Relaxed structures: Mg3WRh4

One point defect at a time was put into Mg3WRh4: Rh vacancy; W-on-Rh antisite; Rh-on-W antisite. The perfect cell has 32 atoms. Its lattice was held, and the atoms relaxed.

A neutral Rh vacancy in Mg3WRh4 (I4/mmm), 32-atom cell, relaxed in r2SCAN:
31
Lattice="-4.357 4.357 0 -4.357 -4.357 0 0 4.357 12.3984" pbc="T T T"
Rh -4.357 -2.178 1.473
Rh -6.535 0 1.462
Rh -2.178 0 1.496
Rh -4.357 2.178 1.473
Mg -4.361 0 3.061
Mg -6.535 2.179 3.142
Mg -2.178 2.178 3.142
Mg -4.353 4.357 3.061
Rh -4.357 -2.178 4.729
Rh -6.535 0 4.745
Rh -4.357 2.178 4.729
Rh -2.178 0 4.778
W -4.324 0 6.188
W -4.39 4.357 6.188
Mg -6.535 2.077 6.268
Mg -2.178 2.28 6.268
Rh -4.357 2.178 7.669
Rh -6.535 4.357 7.7
Rh -4.357 6.535 7.669
Mg -4.411 0 9.292
Mg -6.535 2.143 9.251
Mg -2.178 2.214 9.251
Mg -4.303 4.357 9.292
Rh -4.357 2.178 10.882
Rh -6.535 4.357 10.884
Rh -4.357 6.535 10.882
Rh -2.178 4.357 10.968
W -6.535 2.183 12.386
W -2.178 2.174 12.386
Mg -8.708 4.357 12.387
Mg -4.363 4.357 12.387

A neutral Rh vacancy in Mg3WRh4 (I4/mmm), 32-atom cell, relaxed in PBEsol:
31
Lattice="-4.3403 4.3403 0 -4.3403 -4.3403 0 0 4.3403 12.3685" pbc="T T T"
Rh -4.34 -2.17 1.469
Rh -6.51 0 1.461
Rh -2.17 0 1.489
Rh -4.34 2.17 1.469
Mg -4.342 0 3.059
Mg -6.51 2.174 3.132
Mg -2.17 2.167 3.132
Mg -4.339 4.34 3.059
Rh -4.34 -2.17 4.721
Rh -6.51 0 4.727
Rh -4.34 2.17 4.721
Rh -2.17 0 4.771
W -4.307 0 6.173
W -4.374 4.34 6.173
Mg -6.51 2.06 6.261
Mg -2.17 2.281 6.261
Rh -4.34 2.17 7.653
Rh -6.51 4.34 7.684
Rh -4.34 6.51 7.653
Mg -6.51 2.127 9.228
Mg -2.17 2.213 9.228
Mg -4.402 0 9.26
Mg -4.278 4.34 9.26
Rh -4.34 2.17 10.854
Rh -6.51 4.34 10.853
Rh -2.17 4.34 10.947
Rh -4.34 6.51 10.854
W -6.51 2.178 12.355
Mg -8.673 4.34 12.356
Mg -4.348 4.34 12.356
W -6.51 6.503 12.355

A neutral W-on-Rh antisite in Mg3WRh4 (I4/mmm), 32-atom cell, relaxed in r2SCAN:
32
Lattice="-4.357 4.357 0 -4.357 -4.357 0 0 4.357 12.3984" pbc="T T T"
W -2.178 -2.161 0.013
Mg -4.35 0 0.01
Mg -0.007 0 0.01
W -2.178 2.161 0.013
Rh -4.357 -2.178 1.489
Rh -6.535 0 1.487
Rh -2.178 0 1.485
Rh -4.357 2.178 1.489
Mg -4.347 0 3.078
Mg -6.535 2.175 3.133
Mg -2.178 2.182 3.133
Mg -4.366 4.357 3.078
Rh -4.357 -2.178 4.674
Rh -6.535 0 4.696
Rh -2.178 0 4.653
Rh -4.357 2.178 4.674
Mg -2.178 2.107 6.133
Mg -6.535 2.25 6.133
W -4.432 0 6.236
W -4.282 4.357 6.236
Rh -4.357 2.178 7.676
Rh -6.535 4.357 7.676
W -2.178 4.357 7.689
Rh -4.357 6.535 7.676
Mg -2.178 2.105 9.296
Mg -6.535 2.252 9.296
Mg -4.316 0 9.357
Mg -4.397 4.357 9.357
Rh -4.357 2.178 10.931
Rh -2.178 4.357 10.879
Rh -4.357 6.535 10.931
Rh -6.535 4.357 10.962

A neutral W-on-Rh antisite in Mg3WRh4 (I4/mmm), 32-atom cell, relaxed in PBEsol:
32
Lattice="-4.3403 4.3403 0 -4.3403 -4.3403 0 0 4.3403 12.3685" pbc="T T T"
W -2.17 -2.153 0.013
Mg -4.333 0 0.01
Mg -0.008 0 0.01
W -2.17 2.153 0.013
Rh -4.34 -2.17 1.486
Rh -6.51 0 1.483
Rh -2.17 0 1.481
Rh -4.34 2.17 1.486
Mg -4.331 0 3.072
Mg -6.51 2.168 3.122
Mg -2.17 2.173 3.122
Mg -4.349 4.34 3.072
Rh -2.17 0 4.649
Rh -4.34 -2.17 4.663
Rh -6.51 0 4.683
Rh -4.34 2.17 4.663
Mg -2.17 2.104 6.119
Mg -6.51 2.236 6.119
W -4.412 0 6.217
W -4.268 4.34 6.217
Rh -4.34 2.17 7.658
Rh -6.51 4.34 7.654
W -2.17 4.34 7.672
Rh -4.34 6.51 7.658
Mg -4.298 0 9.331
Mg -2.17 2.1 9.277
Mg -6.51 2.24 9.277
Mg -4.382 4.34 9.331
Rh -4.34 2.17 10.905
Rh -6.51 4.34 10.936
Rh -2.17 4.34 10.852
Rh -4.34 6.51 10.905

A neutral Rh-on-W antisite in Mg3WRh4 (I4/mmm), 32-atom cell, relaxed in r2SCAN:
{"group": "I4/mmm", "cell": {"a": 6.162, "c": 24.797}, "sites": [["Mg", "4c", 0, 0.5, 0], ["Mg", "4e", 0, 0, 0.1269], ["Mg", "4e", 0, 0, 0.2498], ["Mg", "4e", 0, 0, 0.377], ["Mg", "8g", 0, 0.5, 0.123], ["Rh", "2b", 0, 0, 0.5], ["Rh", "16m", 0.2443, 0.2443, 0.06], ["Rh", "16m", 0.2488, 0.2488, 0.3097], ["W", "2a", 0, 0, 0], ["W", "4d", 0, 0.5, 0.25]]}

A neutral Rh-on-W antisite in Mg3WRh4 (I4/mmm), 32-atom cell, relaxed in PBEsol:
{"group": "I4/mmm", "cell": {"a": 6.138, "c": 24.737}, "sites": [["Mg", "4c", 0, 0.5, 0], ["Mg", "4e", 0, 0, 0.1268], ["Mg", "4e", 0, 0, 0.2497], ["Mg", "4e", 0, 0, 0.3771], ["Mg", "8g", 0, 0.5, 0.1231], ["Rh", "2b", 0, 0, 0.5], ["Rh", "16m", 0.2446, 0.2446, 0.0599], ["Rh", "16m", 0.2487, 0.2487, 0.3097], ["W", "2a", 0, 0, 0], ["W", "4d", 0, 0.5, 0.25]]}
